Relaxed surfaces of Ge2Te3 (C2)

Miller indices refer to the conventional cell with roughly a = 7.7 Å, b = 12.2 Å, c = 7.5 Å, beta = 75.0°. A slab's termination, or an adsorbate's site, needn't be the most stable one. Unless it was free, the lattice is the bulk crystal's, which may come from another functional.

A (001) slab (8 Ge and 12 Te atoms), relaxed in r2SCAN+rVV10:
20
Lattice="7.1907 0 0 -3.0951 6.4905 0 0 0 25.7587" pbc="T T F"
Te 4.932 4.208 7.091
Te 1.545 6.414 7.343
Te 1.407 2.195 7.518
Ge 0.121 4.38 8.051
Ge 3.475 5.503 8.82
Ge 0.598 0.946 9.655
Ge 0.197 4.479 10.466
Te 2.72 4.367 11.045
Te -1.038 2.31 11.156
Te 2.404 0.223 11.394
Te 3.89 2.579 14.365
Te 0.525 4.787 14.603
Te 0.285 0.509 14.713
Ge -0.901 2.738 15.292
Ge 2.46 3.898 16.104
Ge 3.682 5.829 16.939
Ge -0.845 2.85 17.707
Te 1.681 2.629 18.24
Te 5.123 0.689 18.415
Te -1.714 5.072 18.668
